Relaxed structures from a DFT study of one NH3 molecule in phosphosilicate glass with one P to eight Si (modelled as Si32P4O74)

They can include metastable forms, forms that only their symmetry keeps from distorting, and reference structures, such as a clean host or a free molecule. Many lattices were held, and may come from another functional. Learned potentials proposed many of the starting structures, and made any amorphous part.

A cell of the film with one added NH3 (3 H, 1 N, 74 O, 4 P and 32 Si atoms), relaxed in r2SCAN+rVV10:
114
Lattice="11.4814 -0.0971 -0.2241 -0.0976 11.6864 0.1578 -0.2229 0.1594 11.5289" pbc="T T T"
O 10.398 3.456 -0.098
O 9.095 8.394 -0.022
Si 5.282 1.061 0.115
Si 3.543 8.107 0.188
O 7.824 3.64 0.297
Si 11.315 2.274 0.467
Si 9.234 4.426 0.48
O 10.326 0.99 0.694
O 8.414 10.919 0.743
O 2.205 0.024 1.021
P 5.923 6.978 1.013
O 4.352 6.963 1.062
O 1.119 5.207 1.215
O 0.408 8.234 1.178
O 6.503 8.312 1.173
O 3.115 9.277 1.178
O 10.661 10.387 1.503
P 9.581 11.487 1.639
O 5.544 1.199 1.691
H 6.122 10.254 1.771
O 9.471 4.84 2.011
O 0.457 2.89 2.116
O 6.406 6.005 2.111
Si 2.613 10.489 2.118
P 1.346 4.206 2.244
O 2.793 3.646 2.297
Si 0.041 9.25 2.35
N 6.245 10.65 2.701
O 9.193 0.13 2.815
H 7.209 11.003 2.755
O 5.329 3.797 2.912
O 1.361 9.926 2.978
Si 5.048 0.373 3.062
O 3.771 10.921 3.103
O 10.684 8.341 3.187
H 6.197 9.85 3.334
Si 3.91 3.187 3.42
Si 6.206 5.035 3.425
O 3.984 1.621 3.567
Si 9.234 4.834 3.609
O 0.997 4.687 3.7
O 7.669 4.584 3.902
O 10.155 3.662 4.242
O 9.664 6.232 4.284
O 5.828 0.316 4.498
Si 10.536 7.552 4.572
O 5.43 5.769 4.653
O 3.509 4.014 4.766
O 0.931 2.351 4.934
Si 0.242 3.815 4.866
O 2.996 6.69 5.052
O 7.518 10.027 5.324
Si 3.995 5.445 5.367
O 0.465 7.254 5.455
O 9.785 8.591 5.527
O 8.028 0.979 5.55
Si 6.86 11.493 5.632
O 2.199 9.14 5.838
O 10.552 1.009 5.947
Si 1.962 7.541 5.979
Si 0.655 1.388 6.22
O 1.381 11.706 6.23
O 0.41 4.513 6.321
Si 8.453 9.077 6.267
Si 9.145 1.485 6.561
O 7.683 7.726 6.712
Si 2.285 10.471 6.73
O 3.813 11.051 6.743
O 8.953 3.061 6.792
O 4.005 5.247 6.977
O 6.201 11.347 7.132
O 5.18 9.002 7.407
O 2.178 7.041 7.521
O 8.962 9.955 7.516
O 0.97 2.283 7.562
P 5.006 10.444 7.552
O 8.624 5.432 7.747
Si 0.613 3.864 7.818
O 9.012 0.788 8.025
Si 7.77 6.783 8.009
Si 9.111 3.946 8.137
Si 2.968 5.753 8.138
O 1.922 10.056 8.249
O 11.181 11.192 8.419
O 10.719 3.937 8.461
O 1.858 4.623 8.517
O 6.308 6.4 8.543
Si 9.576 11.043 8.52
O 4.765 10.925 9.017
O 8.541 7.623 9.149
O 8.165 3.32 9.315
Si 1.032 10.765 9.387
O 3.884 6.039 9.454
Si 5.454 5.798 9.753
O 1.982 0.276 9.883
O 5.757 4.227 9.922
O 9.276 10.633 10.029
O 10.907 7.315 10.194
O 6.792 9.879 10.35
Si 6.965 3.274 10.423
Si 5.218 10.2 10.406
Si 9.322 7.337 10.519
O 0.643 9.734 10.544
O 4.322 8.875 10.601
O 6.254 1.848 10.734
O 2.044 7.587 11.017
O 8.915 5.909 11.107
Si 8.235 9.973 11.05
Si 2.124 1.131 11.244
O 3.591 1.831 11.244
O 5.994 6.476 11.159
Si 0.578 8.244 11.16
O 0.861 2.164 11.27
O 4.897 11.296 11.534

A cell of the film with one added NH3 (3 H, 1 N, 74 O, 4 P and 32 Si atoms), relaxed in r2SCAN+rVV10:
114
Lattice="11.5251 -0.2075 0.1174 -0.204 11.3472 0.2688 0.1155 0.2684 11.8634" pbc="T T T"
Si 1.585 0.437 0.235
O 8.962 0.156 0.368
Si 7.206 7.105 0.374
P 7.572 0.796 0.769
O 9.535 3.047 0.892
O 1.952 1.673 1.217
O 7.872 5.892 1.206
O 1.631 10.364 1.239
Si 3.076 2.85 1.282
O 7.303 8.454 1.291
Si 1.881 5.774 1.387
O 6.452 10.94 1.392
O 3.082 6.85 1.646
O 2.42 4.272 1.665
O 4.806 8.93 1.969
Si 6.327 9.466 2.095
O 7.886 1.485 2.171
Si 9.014 2.68 2.338
O 4.133 2.513 2.477
O 0.711 6.034 2.474
O -0.002 8.609 2.549
Si 3.696 7.95 2.641
Si 1.224 9.668 2.631
Si 8.34 5.639 2.725
O 8.445 4.03 3.007
O 9.707 6.435 2.952
O 10.224 2.091 3.222
Si 11.222 6.898 3.214
O 2.511 8.889 3.226
O 6.721 9.711 3.642
O 0.847 10.885 3.635
O 7.219 6.126 3.801
O 4.365 7.176 3.891
Si 4.6 2.827 3.98
O 5.445 4.192 4.096
O 5.559 1.658 4.53
O 0.896 2.859 4.502
Si 10.883 2.083 4.684
O 11.43 6.878 4.821
Si 6.472 5.165 4.883
O 3.294 2.858 4.98
O 11.005 0.55 5.204
Si 0.444 10.978 5.182
Si 6.678 9.655 5.257
Si 4.694 7.333 5.455
P 1.944 3.342 5.575
O 10.04 3.064 5.652
O 7.619 4.412 5.735
O 5.516 8.666 5.748
O 8.129 9.125 5.724
O -0.001 9.528 5.698
Si 6.314 1.25 5.901
O 1.863 4.758 5.896
O 5.576 6.057 5.901
O 6.334 11.017 6.041
O 7.803 1.864 6.073
Si 11.367 7.754 6.146
O 1.706 11.408 6.113
O 3.289 7.51 6.241
Si 8.58 3.256 6.328
O 1.679 2.433 6.847
O 9.943 7.637 6.903
O 0.997 7.428 7.034
O 5.422 1.802 7.138
Si 8.86 8.833 7.129
Si 1.757 0.836 7.257
P 2.462 7.317 7.528
O 9.524 10.226 7.641
O 8.884 3.63 7.874
H 1.111 4.967 7.916
O 0.392 0.386 8.011
O 2.994 0.54 8.213
O 7.818 8.36 8.246
H 11.048 5.14 8.306
O 2.779 6.125 8.307
O 2.683 8.636 8.355
H 0.106 3.87 8.621
N 0.333 4.866 8.583
Si 5.319 2.364 8.664
O 7.602 5.778 8.661
Si 10.547 10.494 8.852
O 3.98 3.232 8.97
O 6.578 3.297 8.968
Si 7.877 4.23 9.014
O 11.116 9.003 9.204
Si 7.307 7.245 9.269
O 5.705 7.41 9.409
O 5.129 1.076 9.636
Si 3.694 0.342 9.669
O 0.429 7.053 9.742
Si 2.879 8.862 9.975
O 3.822 10.133 10.165
O 9.806 11.062 10.152
Si 3.59 4.023 10.341
O 2.027 4.349 10.296
Si 0.843 5.511 10.38
P 0.06 8.422 10.377
O 10.178 2.212 10.489
O 8.542 4.24 10.469
O 4.592 5.268 10.482
O 1.431 9.165 10.648
Si 4.876 6.816 10.672
O 7.96 7.475 10.746
O 3.508 7.633 10.743
O 2.624 0.813 10.777
Si 10.243 0.723 11.111
O 11.018 4.67 11.131
Si 9.832 3.632 11.2
O 7.143 1.97 11.636
O 10.678 8.254 11.628
O 0.139 0.739 11.706
O 3.905 3.162 11.697
O 1.461 6.233 11.771
O 5.748 7.036 12.018

A cell of the film with one added NH3 (3 H, 1 N, 74 O, 4 P and 32 Si atoms), relaxed in r2SCAN+rVV10:
114
Lattice="11.5251 -0.2075 0.1174 -0.204 11.3472 0.2688 0.1155 0.2684 11.8634" pbc="T T T"
Si 1.611 0.404 0.287
O 1.062 5.905 0.341
O 8.989 0.136 0.415
Si 7.223 7.174 0.358
P 7.588 0.801 0.71
O 9.684 3.15 0.786
O 7.914 5.942 1.133
O 2.011 1.635 1.266
Si 3.121 2.816 1.269
O 7.323 8.504 1.3
O 1.626 10.332 1.297
O 6.447 10.984 1.401
Si 1.917 5.718 1.693
O 3.108 6.821 1.725
O 2.5 4.221 1.775
O 4.818 8.944 1.931
O 7.894 1.596 2.045
Si 6.328 9.505 2.098
Si 9.093 2.715 2.211
O 4.29 2.454 2.34
Si 8.41 5.64 2.635
O 0.117 8.465 2.557
Si 3.754 7.963 2.671
Si 1.252 9.609 2.693
O 9.83 6.345 2.782
O 8.493 4.035 2.891
O 0.883 5.942 2.895
O 10.244 2.064 3.133
Si 11.257 6.827 3.335
O 2.587 8.9 3.276
O 7.314 6.111 3.747
O 6.683 9.751 3.652
O 0.778 10.76 3.714
Si 4.664 2.831 3.862
O 5.398 4.264 3.938
O 4.49 7.203 3.884
O 5.697 1.771 4.485
O 0.873 2.709 4.464
Si 10.846 1.972 4.627
O 3.302 2.737 4.78
Si 6.498 5.128 4.763
O 11.164 6.832 4.919
O 10.891 0.453 5.167
Si 0.243 10.77 5.24
Si 6.665 9.711 5.272
P 1.981 3.187 5.469
Si 4.801 7.3 5.459
O 9.989 2.959 5.591
O 7.576 4.239 5.56
O 8.157 9.349 5.748
O 1.921 4.611 5.768
O 5.652 8.595 5.796
O 11.146 9.173 5.791
Si 6.258 1.273 5.916
O 5.663 5.993 5.851
O 6.133 11.031 6.03
O 7.772 1.76 6.241
O 3.414 7.479 6.241
O 1.512 11.152 6.206
Si 8.542 3.174 6.29
Si 11.211 7.54 6.367
O 1.806 2.278 6.743
H 0.553 5.401 6.661
O 1.181 8.009 6.938
H 10.423 5.232 6.985
O 5.294 1.875 7.078
O 9.761 7.687 7.128
N 11.286 5.747 7.157
Si 8.785 8.967 7.181
Si 1.73 0.714 7.265
P 2.501 7.437 7.485
O 8.828 3.744 7.781
O 9.471 10.315 7.769
O 0.37 0.432 8.112
O 2.968 0.409 8.234
H 11.401 5.799 8.17
O 2.512 6.154 8.172
O 7.629 8.523 8.222
O 2.978 8.63 8.401
Si 5.229 2.451 8.604
O 7.556 5.879 8.674
O 3.885 3.319 8.924
O 6.499 3.395 8.863
Si 7.821 4.308 8.943
Si 10.56 10.494 8.92
Si 7.241 7.363 9.248
O 11.163 8.982 9.196
O 5.638 7.482 9.455
O 5.069 1.172 9.594
Si 3.699 0.328 9.688
O 0.556 7.052 9.868
Si 2.993 8.874 10.011
Si 3.549 4.128 10.288
O 2.029 4.66 10.271
O 3.924 10.147 10.272
O 9.871 10.94 10.289
O 8.512 4.204 10.389
P 0.136 8.487 10.39
O 10.148 2.132 10.451
O 4.64 5.289 10.476
O 1.508 9.229 10.594
O 11.025 4.625 10.696
Si 0.859 5.658 10.727
Si 4.873 6.839 10.727
O 7.93 7.596 10.716
O 2.631 0.775 10.813
O 3.455 7.59 10.84
Si 9.843 3.602 11.046
Si 10.274 0.689 11.163
O 7.194 1.899 11.495
O 3.773 3.215 11.618
O 10.772 8.312 11.653
O 0.163 0.789 11.784
O 5.762 7.066 12.052

A cell of the film with one added NH3 (3 H, 1 N, 74 O, 4 P and 32 Si atoms), relaxed in r2SCAN+rVV10:
114
Lattice="11.5251 -0.2075 0.1174 -0.204 11.3472 0.2688 0.1155 0.2684 11.8634" pbc="T T T"
O 5.597 6.766 0.245
Si 1.632 0.379 0.32
O 1.081 5.941 0.292
O 9.007 0.05 0.401
Si 7.179 7.078 0.465
P 7.631 0.73 0.779
O 9.7 3.13 0.858
O 2.123 1.555 1.331
Si 3.142 2.841 1.257
O 7.848 5.859 1.274
O 1.588 10.285 1.316
O 7.293 8.411 1.406
O 6.495 10.917 1.513
O 2.375 4.183 1.738
Si 1.857 5.699 1.677
O 3.067 6.784 1.77
O 4.777 8.943 1.992
O 7.993 1.499 2.112
Si 6.316 9.432 2.186
O 4.366 2.628 2.282
Si 9.132 2.678 2.284
O 0.016 8.48 2.627
Si 3.717 7.926 2.708
Si 1.202 9.573 2.706
Si 8.326 5.567 2.787
O 0.773 5.932 2.84
O 8.504 3.966 2.998
O 9.71 6.356 2.99
H 4.536 0.104 3.066
H 2.984 0.619 3.241
O 10.319 2.067 3.187
O 2.526 8.854 3.301
Si 11.193 6.813 3.386
N 3.907 0.62 3.682
O 0.812 10.784 3.714
O 6.625 9.659 3.756
Si 4.636 2.567 3.91
O 7.203 5.981 3.879
O 4.468 7.203 3.926
O 5.313 4.095 4.072
O 0.904 2.822 4.535
H 3.815 0.1 4.557
O 5.928 1.792 4.572
Si 10.895 2.058 4.693
O 3.317 2.734 4.934
Si 6.368 4.98 4.883
O 11.271 6.877 4.985
O 10.984 0.517 5.222
Si 0.415 10.938 5.266
Si 6.636 9.61 5.379
P 2.023 3.329 5.538
Si 4.713 7.243 5.516
O 9.985 3.007 5.627
O 7.49 4.168 5.73
O 2.003 4.763 5.754
O 8.127 9.178 5.822
O 5.529 5.92 5.927
O 5.569 8.539 5.909
O 0.018 9.504 5.857
Si 6.391 1.235 6.002
O 6.196 10.975 6.116
O 1.705 11.427 6.136
O 3.255 7.49 6.199
Si 11.333 7.73 6.32
O 7.896 1.688 6.389
Si 8.567 3.166 6.398
O 1.749 2.471 6.855
O 5.376 1.804 7.143
O 1.001 7.344 7.12
O 9.909 7.666 7.073
Si 8.832 8.87 7.239
Si 1.772 0.889 7.274
P 2.496 7.232 7.527
O 9.513 10.257 7.739
O 8.876 3.701 7.893
O 0.397 0.424 8.004
O 2.976 0.534 8.255
O 2.924 6.056 8.259
O 7.777 8.422 8.354
O 2.725 8.563 8.364
Si 5.262 2.415 8.65
O 7.562 5.82 8.747
O 3.915 3.298 8.917
O 6.527 3.346 8.944
Si 10.615 10.49 8.878
Si 7.847 4.257 9.026
O 11.224 8.98 9.147
Si 7.281 7.284 9.358
O 5.681 7.481 9.512
Si 3.704 0.322 9.693
O 5.082 1.15 9.662
O 0.581 7.037 9.828
Si 2.929 8.844 9.963
O 3.889 10.11 10.129
Si 3.525 4.135 10.248
O 1.991 4.638 10.218
O 9.972 10.956 10.262
P 0.132 8.456 10.356
O 10.144 2.129 10.505
O 8.485 4.174 10.499
O 4.619 5.281 10.506
O 1.485 9.21 10.639
Si 0.843 5.648 10.698
Si 4.86 6.83 10.747
O 2.647 0.702 10.848
O 10.998 4.632 10.759
O 7.933 7.482 10.843
O 3.451 7.601 10.815
Si 9.839 3.593 11.12
Si 10.304 0.676 11.178
O 7.187 1.837 11.598
O 3.701 3.208 11.578
O 10.716 8.27 11.577
O 0.187 0.821 11.829

A cell of the film with one added NH3 (3 H, 1 N, 74 O, 4 P and 32 Si atoms), relaxed in r2SCAN+rVV10:
114
Lattice="11.5251 -0.2075 0.1174 -0.204 11.3472 0.2688 0.1155 0.2684 11.8634" pbc="T T T"
Si 1.506 0.42 0.213
O 1.01 5.988 0.242
O 8.922 0.162 0.285
P 7.519 0.798 0.644
O 9.637 3.163 0.73
O 7.347 8.55 0.88
O 7.938 5.975 1.139
O 1.863 1.631 1.225
Si 2.97 2.826 1.25
O 1.504 10.329 1.187
O 6.433 10.96 1.401
Si 1.831 5.74 1.603
O 3.104 6.752 1.627
O 2.296 4.212 1.732
O 4.864 8.853 1.787
Si 6.394 9.393 1.866
O 7.851 1.607 1.961
Si 9.056 2.713 2.151
O 4.114 2.475 2.348
Si 3.762 7.92 2.533
O 0.018 8.552 2.604
Si 1.235 9.62 2.603
Si 8.344 5.634 2.663
O 0.798 6.027 2.792
O 8.492 4.03 2.866
O 9.719 6.41 2.937
O 10.206 2.038 3.056
O 2.585 8.877 3.083
Si 11.196 6.88 3.342
O 6.97 9.301 3.358
O 0.931 10.813 3.646
O 7.178 6.001 3.732
O 4.447 7.211 3.802
Si 4.471 2.735 3.913
O 5.305 4.114 4.051
O 5.315 1.51 4.508
O 0.658 2.964 4.501
Si 10.736 2.005 4.581
O 3.062 2.788 4.75
Si 6.388 5.05 4.806
O 11.267 6.889 4.942
Si 6.917 9.583 4.941
O 10.961 0.47 5.059
Si 0.449 10.953 5.163
O 6.684 11.094 5.325
Si 4.794 7.381 5.358
O 9.724 2.786 5.54
P 1.827 3.416 5.452
O 7.453 4.187 5.637
O 5.678 8.715 5.591
O 8.293 8.993 5.568
O 1.9 4.845 5.691
O 1.864 0.144 5.836
O 5.592 6.058 5.813
O 0.043 9.522 5.764
Si 6.068 1.013 5.886
O 3.404 7.668 6.16
Si 8.339 3.025 6.336
Si 11.389 7.755 6.261
O 7.503 1.66 6.378
O 1.603 2.553 6.771
H 5.122 10.045 6.768
O 5.136 2.109 6.924
O 1.113 7.419 7.015
O 10.001 7.659 7.081
Si 8.857 8.811 7.063
Si 1.624 0.98 7.205
N 5.038 10.984 7.177
H 4.046 11.194 7.328
P 2.596 7.334 7.449
O 9.442 10.233 7.588
O 8.736 3.527 7.824
O 0.233 0.533 7.904
O 7.691 8.386 8.083
H 5.452 10.958 8.116
O 2.81 0.594 8.21
O 3.018 6.151 8.172
O 2.777 8.662 8.305
Si 5.093 2.561 8.463
O 7.573 5.781 8.474
Si 10.488 10.551 8.759
O 3.725 3.338 8.899
O 6.339 3.477 8.876
Si 7.749 4.231 8.9
Si 7.269 7.224 9.105
O 11.213 9.105 9.088
O 5.674 7.419 9.329
O 5.005 1.224 9.428
Si 3.616 0.44 9.624
O 0.542 7.131 9.764
Si 2.939 8.933 9.911
O 3.858 10.236 10.054
O 9.749 11.032 10.091
Si 3.409 4.166 10.245
O 1.891 4.714 10.163
P 0.112 8.56 10.286
O 10.101 2.207 10.371
O 8.389 4.209 10.379
O 4.513 5.304 10.459
Si 0.752 5.733 10.637
Si 4.865 6.836 10.61
O 8.004 7.379 10.551
O 1.487 9.272 10.57
O 10.888 4.749 10.665
O 3.519 7.709 10.745
O 2.605 0.814 10.801
Si 10.187 0.732 11.016
Si 9.762 3.66 10.996
O 7.05 1.861 11.441
O 10.699 8.393 11.509
O 3.599 3.259 11.591
O 11.613 0.562 11.721
O 5.807 6.987 11.911
Si 7.385 7.356 12.05

A cell of the film with one added NH3 (3 H, 1 N, 74 O, 4 P and 32 Si atoms), relaxed in r2SCAN+rVV10:
114
Lattice="11.5615 0.1275 0.0346 0.1273 11.7925 -0.2104 0.0342 -0.2102 11.7808" pbc="T T T"
O 5.033 10.545 0.164
O 9.242 8.413 0.333
O 9.979 3.634 0.371
H 4.564 0.762 0.7
O 1.692 10.871 0.825
N 4.266 1.636 1.135
O 10.85 6.618 1.319
O 3.586 3.92 1.373
O 1.456 5.45 1.552
O 5.735 8.281 1.609
Si 5.049 9.747 1.557
H 3.472 1.429 1.746
Si 9.667 7.704 1.714
H 5.021 1.929 1.759
Si 9.794 3.562 1.963
O 3.84 6.524 2.066
O 3.551 9.533 2.112
Si 2.964 5.17 2.153
O 8.355 4.202 2.314
Si 2.182 10.368 2.271
P 0.149 5.737 2.364
O 8.488 6.856 2.377
O 9.892 2.063 2.53
O 5.846 10.828 2.493
O 11.025 4.449 2.562
Si 5.25 7.074 2.616
O 6.229 5.784 2.68
O 10.188 8.731 2.796
O 10.57 11.295 2.825
Si 7.796 5.557 3.016
O 1.047 9.482 2.957
O 2.548 11.669 3.158
Si 11.068 9.874 3.443
O 0.295 6.425 3.637
Si 10.337 0.981 3.653
O 2.772 4.858 3.716
O 8.01 10.139 3.662
P 6.727 10.816 3.779
O 0.255 1.223 4.139
O 2.649 2.328 4.066
O 5.187 7.734 4.101
O 6.674 0.562 4.301
Si 1.837 0.974 4.387
O 8.074 5.401 4.596
Si 2.372 3.751 4.798
O 9.247 1.007 4.858
O 5.79 10.213 4.881
O 11.056 9.944 5.06
O 7.463 2.929 5.223
Si 7.734 1.347 5.28
O 0.849 3.787 5.315
Si 5.602 8.647 5.364
Si 8.318 4.243 5.711
O 9.875 3.827 5.758
O 1.887 9.041 5.837
O 2.088 0.576 5.93
O 6.961 8.111 6.044
O 3.338 3.937 6.075
O 2.96 6.556 6.227
Si 0.44 9.614 6.323
Si 11.298 3.47 6.445
O 4.422 8.708 6.451
Si 2.927 8.117 6.658
O 7.309 0.757 6.761
O 11.534 1.927 6.886
Si 3.59 5.252 6.971
O 7.739 4.818 7.098
O 5.186 5.408 7.115
O 0.553 11.009 7.148
Si 1.087 0.69 7.217
O 9.16 7.468 7.416
O 11.418 8.654 7.371
Si 7.642 7.995 7.507
O 11.51 4.335 7.771
O 8.863 2.348 7.903
Si 6.529 5.394 7.996
P 7.821 1.353 8.123
O 2.508 8.205 8.205
O 7.657 9.439 8.206
Si 10.44 7.848 8.33
O 2.899 5.082 8.398
O 6.831 6.928 8.42
O 1.958 1.097 8.524
O 6.555 1.935 8.857
O 8.183 0.102 8.961
O 11.121 6.552 8.97
Si 11.297 4.978 9.209
O 6.351 4.524 9.341
Si 7.582 10.558 9.345
O 10.042 8.748 9.598
O 6.025 10.826 9.6
Si 2.692 8.231 9.796
O 9.947 4.38 9.927
Si 6.563 3.096 10.043
Si 2.538 5.185 9.968
O 4.167 8.873 10.046
O 3.595 11.459 9.998
Si 2.253 0.747 10.081
O 1.011 4.634 10.133
O 10.231 1.828 10.241
O 2.614 6.75 10.409
Si 4.694 10.36 10.362
O 1.542 9.145 10.463
O 0.931 -0.012 10.624
P 9.601 3.053 10.694
O 8.32 10.216 10.739
O 8.027 3.061 10.774
O 3.576 4.35 10.816
O 2.701 2.015 10.964
Si 9.661 9.344 11.034
O 5.439 2.735 11.115
Si 0.895 10.414 11.24
O 10.903 10.217 11.585
Si 3.877 2.95 11.687

A cell of the film with one added NH3 (3 H, 1 N, 74 O, 4 P and 32 Si atoms), relaxed in r2SCAN+rVV10:
114
Lattice="11.5615 0.1275 0.0346 0.1273 11.7925 -0.2104 0.0342 -0.2102 11.7808" pbc="T T T"
O 4.945 10.452 0.218
H 11.437 2.135 0.289
O 9.699 4.124 0.34
O 9.394 8.387 0.329
H 0.671 3.426 0.476
O 1.759 10.76 0.845
N 0.149 2.697 0.97
O 3.656 3.686 1.319
O 11.148 6.754 1.346
H 0.796 2.251 1.623
O 1.577 5.259 1.561
O 5.753 8.2 1.593
Si 5.052 9.665 1.602
Si 9.807 7.655 1.704
Si 10.051 3.531 1.875
O 3.985 6.311 2.026
Si 3.094 4.979 2.154
O 3.574 9.425 2.216
O 8.691 6.672 2.261
Si 2.202 10.27 2.318
P 0.336 5.779 2.405
O 9.928 2.021 2.52
O 8.544 4.023 2.451
O 5.922 10.73 2.486
O 6.4 5.699 2.572
Si 5.373 6.941 2.577
O 11.005 4.647 2.671
O 10.545 11.257 2.767
O 10.148 8.671 2.873
O 1.004 9.421 2.942
Si 7.956 5.418 2.962
O 2.545 11.548 3.237
Si 11.036 9.859 3.434
Si 10.329 0.937 3.628
O 0.67 6.481 3.633
O 2.931 4.676 3.714
O 8.049 10.1 3.758
P 6.747 10.749 3.804
O 5.29 7.577 4.076
O 0.258 1.125 4.151
O 2.648 2.218 4.151
O 6.659 0.491 4.348
Si 1.833 0.864 4.44
O 8.09 5.396 4.585
O 9.254 0.966 4.848
Si 2.363 3.66 4.818
O 5.766 10.115 4.85
O 11.019 10.034 5.043
O 7.461 2.88 5.23
O 0.802 3.755 5.215
Si 7.743 1.3 5.276
Si 5.6 8.547 5.327
Si 8.291 4.22 5.68
O 9.846 3.817 5.819
O 1.824 9.103 5.786
O 2.066 0.498 5.997
O 6.927 8.085 6.111
O 3.197 3.909 6.177
O 2.792 6.55 6.157
O 4.359 8.62 6.34
Si 0.382 9.66 6.306
Si 11.303 3.485 6.416
Si 2.842 8.122 6.561
O 7.38 0.721 6.783
O 11.55 1.958 6.909
Si 3.499 5.304 6.922
O 5.103 5.49 6.929
O 7.652 4.772 7.06
O 0.478 11.018 7.203
Si 1.052 0.681 7.26
O 11.34 8.659 7.292
O 9.085 7.467 7.52
Si 7.555 7.956 7.592
O 11.6 4.397 7.707
Si 6.398 5.358 7.88
O 8.905 2.292 8.024
O 2.457 8.243 8.116
P 7.862 1.285 8.162
Si 10.411 7.898 8.33
O 2.935 5.24 8.42
O 6.737 6.84 8.437
O 7.516 9.366 8.354
O 1.904 1.092 8.585
O 6.562 1.834 8.878
O 11.143 6.611 8.935
O 8.213 0.017 8.984
O 6.052 4.412 9.143
Si 11.288 5.032 9.132
Si 7.558 10.536 9.442
O 10.094 8.834 9.594
Si 2.638 8.4 9.691
O 6.036 10.925 9.738
O 9.909 4.427 9.765
Si 6.458 3.086 9.942
Si 2.456 5.407 9.94
O 4.125 9 9.927
Si 2.265 0.825 10.139
O 0.989 4.705 10.105
O 3.599 11.565 10.09
O 1.509 9.385 10.281
O 2.455 6.957 10.386
Si 4.678 10.432 10.434
O 10.098 1.977 10.565
O 7.895 3.287 10.662
P 9.461 3.281 10.737
O 0.948 0.189 10.84
O 8.326 10.183 10.818
O 2.732 2.163 10.935
O 3.521 4.666 10.874
O 5.325 2.755 11.045
Si 9.711 9.369 11.059
Si 0.91 10.505 11.279
Si 3.832 3.219 11.496
O 10.918 10.303 11.599

A cell of the film with one added NH3 (3 H, 1 N, 74 O, 4 P and 32 Si atoms), relaxed in r2SCAN+rVV10:
114
Lattice="11.5615 0.1275 0.0346 0.1273 11.7925 -0.2104 0.0342 -0.2102 11.7808" pbc="T T T"
O 10.93 10.467 -0.107
O 9.349 8.382 0.208
O 10.061 3.181 0.322
O 4.87 10.444 0.26
H 6.848 4.765 0.519
O 1.813 10.64 0.9
O 10.952 6.588 1.217
O 3.635 3.751 1.292
O 1.525 5.324 1.485
Si 9.758 7.675 1.598
O 5.701 8.188 1.604
Si 5.051 9.683 1.641
Si 9.82 3.43 1.887
O 8.396 4.189 2.061
Si 3.008 4.997 2.131
O 3.903 6.343 2.074
O 8.552 6.81 2.199
P 0.201 5.649 2.263
O 11.039 4.38 2.407
O 3.628 9.475 2.382
Si 2.216 10.267 2.41
O 6.033 10.71 2.442
O 6.315 5.716 2.595
Si 5.286 6.974 2.622
O 9.839 2.05 2.69
O 10.205 8.705 2.705
Si 7.896 5.512 2.875
O 10.588 11.286 2.87
O 1.03 9.402 3.038
O 2.481 11.588 3.284
O 0.335 6.313 3.549
Si 11.038 9.834 3.452
O 2.779 4.677 3.675
Si 10.32 0.942 3.774
O 8.115 10.085 3.778
P 6.819 10.747 3.783
O 5.279 7.591 4.123
O 6.716 0.491 4.3
O 0.233 1.199 4.26
O 2.666 2.219 4.259
O 8.241 5.318 4.422
Si 1.807 0.89 4.521
O 5.809 10.134 4.812
Si 2.37 3.681 4.863
O 9.237 0.925 4.986
O 7.486 2.9 5.141
O 10.943 9.879 5.068
Si 7.706 1.312 5.323
O 0.852 3.781 5.382
Si 5.602 8.597 5.35
Si 8.35 4.208 5.609
O 9.89 3.786 5.762
O 1.823 9.152 5.786
O 2.007 0.474 6.069
O 3.323 4.001 6.122
O 2.842 6.627 6.121
O 6.904 8.122 6.164
O 4.357 8.734 6.343
Si 0.35 9.604 6.319
Si 11.288 3.476 6.502
Si 2.857 8.191 6.561
O 7.149 0.809 6.79
O 7.713 4.917 6.9
Si 3.568 5.39 6.888
O 5.162 5.622 6.914
O 11.506 1.95 6.985
O 0.368 10.979 7.194
Si 0.973 0.639 7.323
O 11.448 8.536 7.315
O 9.096 7.594 7.497
Si 7.553 8.011 7.639
O 11.441 4.403 7.806
Si 6.476 5.378 7.816
O 8.707 2.4 7.869
O 2.49 8.277 8.118
P 7.694 1.382 8.163
O 2.973 5.302 8.374
Si 10.417 7.914 8.356
O 7.455 9.394 8.438
O 6.829 6.823 8.484
O 1.825 1.011 8.65
O 8.17 0.081 8.896
O 6.504 1.88 9.017
O 6.19 4.32 8.972
O 10.96 6.595 9.084
Si 11.26 5.031 9.255
O 10.141 8.96 9.542
Si 7.563 10.633 9.453
Si 2.689 8.451 9.688
O 6.061 11.009 9.846
O 10.408 1.837 9.921
Si 2.524 5.452 9.906
O 4.17 9.073 9.893
Si 6.567 3.221 10.124
O 9.999 4.367 10.077
O 1.059 4.783 10.089
Si 2.222 0.846 10.206
O 3.599 11.626 10.152
O 1.544 9.41 10.291
O 2.555 6.997 10.379
Si 4.681 10.498 10.47
P 9.686 2.899 10.593
O 8.126 2.856 10.658
O 3.612 4.692 10.812
O 8.398 10.312 10.804
O 2.689 2.228 10.913
O 0.971 0.194 10.991
Si 9.74 9.43 11.024
O 5.315 2.723 11.08
H 7.545 5.416 11.056
N 6.75 4.83 11.326
H 5.913 5.415 11.267
Si 0.952 10.488 11.348
Si 3.826 3.228 11.473
